Relaxed structures: P63/mmc InSe(0001) on Fd-3m Si(111)

7 cells of InSe(0001) on 7 of Si(111), with [4-510] along [2-31]; the film is strained by −4.6% and −4.6% in the plane and +2.6% along its normal. The learned potential PET-MAD placed the film on the substrate, for up to three pairs of terminations. DFT then relaxed up to 6 Å on each side of the interface, with the rest of the substrate held and the rest of the film rigid, and the same atoms of each slab alone.

The interface (7 H, 42 In, 42 Se and 112 Si atoms), relaxed in r2SCAN+rVV10:
203
Lattice="-1.9202 9.9774 0 -7.6806 -6.6516 0 0 0 64" pbc="T T F"
H -5.749 -3.32 7.273
H -7.669 0.006 7.273
H -3.829 0.006 7.273
H -9.589 3.332 7.273
H -5.749 3.332 7.273
H -1.909 3.332 7.273
H -3.829 6.657 7.273
Si -5.752 -3.322 8.766
Si -7.672 0.004 8.766
Si -3.832 0.004 8.766
Si -9.592 3.33 8.766
Si -5.752 3.33 8.766
Si -1.911 3.33 8.766
Si -3.832 6.655 8.766
Si -7.673 -2.215 9.523
Si -3.833 -2.215 9.523
Si -5.753 1.111 9.523
Si -1.913 1.111 9.523
Si -7.673 4.437 9.523
Si -3.833 4.437 9.523
Si -1.912 7.763 9.523
Si -7.671 -2.214 11.872
Si -3.831 -2.214 11.872
Si -5.751 1.112 11.872
Si -1.911 1.112 11.872
Si -7.671 4.438 11.872
Si -3.831 4.438 11.872
Si -1.911 7.764 11.872
Si -7.671 -4.431 12.651
Si -5.751 -1.106 12.651
Si -1.911 -1.106 12.651
Si -7.671 2.22 12.651
Si -3.831 2.22 12.651
Si -5.751 5.546 12.651
Si -1.91 5.546 12.651
Si -7.681 -4.434 14.998
Si -5.76 -1.109 14.998
Si -1.92 -1.109 14.998
Si -7.681 2.217 14.998
Si -3.84 2.217 14.998
Si -5.76 5.543 14.998
Si -1.92 5.543 14.998
Si -5.76 -3.326 15.782
Si -7.681 0 15.782
Si -3.84 0 15.782
Si 0 0 15.782
Si -5.76 3.326 15.782
Si -1.92 3.326 15.782
Si -3.84 6.652 15.782
Si -5.76 -3.326 18.133
Si -7.681 0 18.133
Si -3.84 0 18.133
Si 0 0 18.133
Si -5.76 3.326 18.133
Si -1.92 3.326 18.133
Si -3.84 6.652 18.133
Si -7.681 -2.217 18.917
Si -3.84 -2.217 18.917
Si -5.76 1.109 18.917
Si -1.92 1.109 18.917
Si -7.681 4.434 18.917
Si -3.84 4.434 18.917
Si -1.92 7.76 18.917
Si -7.681 -2.217 21.269
Si -3.84 -2.217 21.269
Si -5.76 1.109 21.269
Si -1.92 1.109 21.269
Si -7.681 4.434 21.269
Si -3.84 4.434 21.269
Si -1.92 7.76 21.269
Si -7.681 -4.434 22.053
Si -5.76 -1.109 22.053
Si -1.92 -1.109 22.053
Si -7.681 2.217 22.053
Si -3.84 2.217 22.053
Si -5.76 5.543 22.053
Si -1.92 5.543 22.053
Si -7.681 -4.434 24.405
Si -5.76 -1.109 24.405
Si -1.92 -1.109 24.405
Si -7.681 2.217 24.405
Si -3.84 2.217 24.405
Si -5.76 5.543 24.405
Si -1.92 5.543 24.405
Si -5.76 -3.326 25.189
Si -7.681 0 25.189
Si -3.84 0 25.189
Si 0 0 25.189
Si -5.76 3.326 25.189
Si -1.92 3.326 25.189
Si -3.84 6.652 25.189
Si -5.764 -3.344 27.538
Si -7.679 -0.007 27.537
Si -3.86 0.003 27.541
Si -0.018 0.002 27.54
Si -5.768 3.338 27.537
Si -3.833 6.656 27.54
Si -1.931 3.325 27.557
Si -7.668 -2.229 28.321
Si -3.844 -2.224 28.299
Si -5.777 1.128 28.319
Si -1.946 1.095 28.34
Si -7.698 4.415 28.333
Si -3.855 4.45 28.342
Si -1.904 7.764 28.318
Si -3.863 -2.225 30.643
Si -7.689 -2.234 30.672
Si -5.792 1.115 30.673
Si -1.958 1.095 30.702
Si -7.709 4.421 30.692
Si -3.87 4.45 30.701
Si -1.924 7.757 30.672
Si -7.718 -4.457 31.427
Si -1.939 -1.154 31.447
Si -5.758 -1.096 31.417
Si -3.88 2.235 31.436
Si -1.915 5.536 31.41
Si -7.698 2.211 31.508
Si -5.82 5.559 31.462
Se -4.939 -0.416 33.583
Se -1.105 5.239 33.639
Se -3.561 7.769 33.591
Se -4.864 -4.1 33.688
Se -0.637 1.621 33.703
Se -3.963 3.004 33.708
Se -7.633 2.156 33.931
In -3.753 -2.178 35.236
In -7.222 -3.203 35.323
In -6.971 -0.197 35.294
In -2.976 1.086 35.318
In -5.987 3.914 35.268
In -3.199 5.291 35.317
In -2.261 9.399 35.269
In -2.488 5.317 38.026
In -7.258 -3.734 38.056
In -3.657 -2.264 38.082
In -6.667 0.12 38.074
In -3.121 1.604 38.051
In -6.131 3.913 38.082
In -2.016 9.127 38.074
Se -5.03 -4.006 39.441
Se -8.047 -1.63 39.441
Se -4.481 -0.205 39.441
Se -0.915 1.22 39.441
Se -7.498 2.171 39.441
Se -3.932 3.596 39.441
Se -3.384 7.397 39.441
Se -7.218 -3.693 42.606
Se -3.652 -2.268 42.606
Se -6.67 0.108 42.606
Se -3.104 1.533 42.606
Se -6.121 3.909 42.606
Se -2.555 5.334 42.606
Se -2.006 9.135 42.606
In -5.024 -4.01 43.973
In -8.041 -1.635 43.973
In -4.475 -0.209 43.973
In -0.909 1.216 43.973
In -7.493 2.166 43.973
In -3.927 3.591 43.973
In -3.378 7.392 43.973
In -5.03 -4.014 46.75
In -8.047 -1.638 46.75
In -4.481 -0.213 46.75
In -0.915 1.212 46.75
In -7.498 2.163 46.75
In -3.933 3.588 46.75
In -3.384 7.389 46.75
Se -7.224 -3.696 48.117
Se -3.658 -2.271 48.117
Se -6.676 0.104 48.117
Se -3.11 1.53 48.117
Se -6.127 3.905 48.117
Se -2.561 5.331 48.117
Se -2.012 9.132 48.117
Se -5.026 -4.008 51.289
Se -8.043 -1.633 51.289
Se -4.477 -0.207 51.289
Se -0.911 1.218 51.289
Se -7.495 2.168 51.289
Se -3.929 3.593 51.289
Se -3.38 7.394 51.289
In -7.22 -3.691 52.655
In -3.654 -2.266 52.655
In -6.671 0.11 52.655
In -3.105 1.535 52.655
In -6.123 3.911 52.655
In -2.557 5.336 52.655
In -2.008 9.137 52.655
In -7.213 -3.684 55.428
In -3.647 -2.259 55.428
In -6.665 0.117 55.428
In -3.099 1.542 55.428
In -6.116 3.918 55.428
In -2.55 5.343 55.428
In -2.002 9.144 55.428
Se -5.017 -4.001 56.796
Se -8.035 -1.625 56.796
Se -4.469 -0.2 56.796
Se -0.903 1.225 56.796
Se -7.486 2.176 56.796
Se -3.92 3.601 56.796
Se -3.371 7.402 56.796

The strained slab of P63/mmc InSe(0001) alone (42 In and 42 Se atoms), relaxed in r2SCAN+rVV10:
84
Lattice="-1.9202 9.9774 0 -7.6806 -6.6516 0 0 0 36" pbc="T T F"
Se -5.078 -4.015 6.57
Se -8.095 -1.64 6.57
Se -4.529 -0.214 6.57
Se -0.963 1.211 6.57
Se -7.547 2.161 6.57
Se -3.981 3.587 6.57
Se -3.432 7.387 6.57
In -7.273 -3.699 7.938
In -3.707 -2.274 7.938
In -6.724 0.102 7.938
In -3.158 1.527 7.938
In -6.176 3.903 7.938
In -2.61 5.328 7.938
In -2.061 9.129 7.938
In -7.272 -3.697 10.709
In -3.706 -2.271 10.709
In -6.724 0.104 10.709
In -3.158 1.53 10.709
In -6.175 3.905 10.709
In -2.609 5.33 10.709
In -2.06 9.131 10.709
Se -5.077 -4.014 12.074
Se -8.095 -1.638 12.074
Se -4.529 -0.213 12.074
Se -0.963 1.213 12.074
Se -7.546 2.163 12.074
Se -3.98 3.588 12.074
Se -3.431 7.389 12.074
Se -7.266 -3.701 15.239
Se -3.7 -2.276 15.239
Se -6.717 0.1 15.239
Se -3.151 1.525 15.239
Se -6.169 3.901 15.239
Se -2.603 5.326 15.239
Se -2.054 9.127 15.239
In -5.072 -4.018 16.606
In -8.089 -1.643 16.606
In -4.523 -0.217 16.606
In -0.957 1.208 16.606
In -7.54 2.158 16.606
In -3.974 3.584 16.606
In -3.426 7.385 16.606
In -5.077 -4.021 19.383
In -8.095 -1.646 19.383
In -4.529 -0.221 19.383
In -0.963 1.205 19.383
In -7.546 2.155 19.383
In -3.98 3.58 19.383
In -3.431 7.381 19.383
Se -7.272 -3.704 20.751
Se -3.706 -2.279 20.751
Se -6.723 0.097 20.751
Se -3.157 1.522 20.751
Se -6.175 3.898 20.751
Se -2.609 5.323 20.751
Se -2.06 9.124 20.751
Se -5.074 -4.016 23.923
Se -8.091 -1.641 23.923
Se -4.525 -0.215 23.923
Se -0.959 1.21 23.923
Se -7.542 2.16 23.923
Se -3.976 3.586 23.923
Se -3.428 7.387 23.923
In -7.268 -3.699 25.288
In -3.702 -2.274 25.288
In -6.719 0.102 25.288
In -3.153 1.527 25.288
In -6.17 3.903 25.288
In -2.604 5.328 25.288
In -2.056 9.129 25.288
In -7.261 -3.692 28.062
In -3.695 -2.267 28.062
In -6.712 0.109 28.062
In -3.146 1.534 28.062
In -6.164 3.91 28.062
In -2.598 5.335 28.062
In -2.049 9.136 28.062
Se -5.065 -4.009 29.43
Se -8.082 -1.633 29.43
Se -4.516 -0.208 29.43
Se -0.95 1.218 29.43
Se -7.534 2.168 29.43
Se -3.968 3.593 29.43
Se -3.419 7.394 29.43
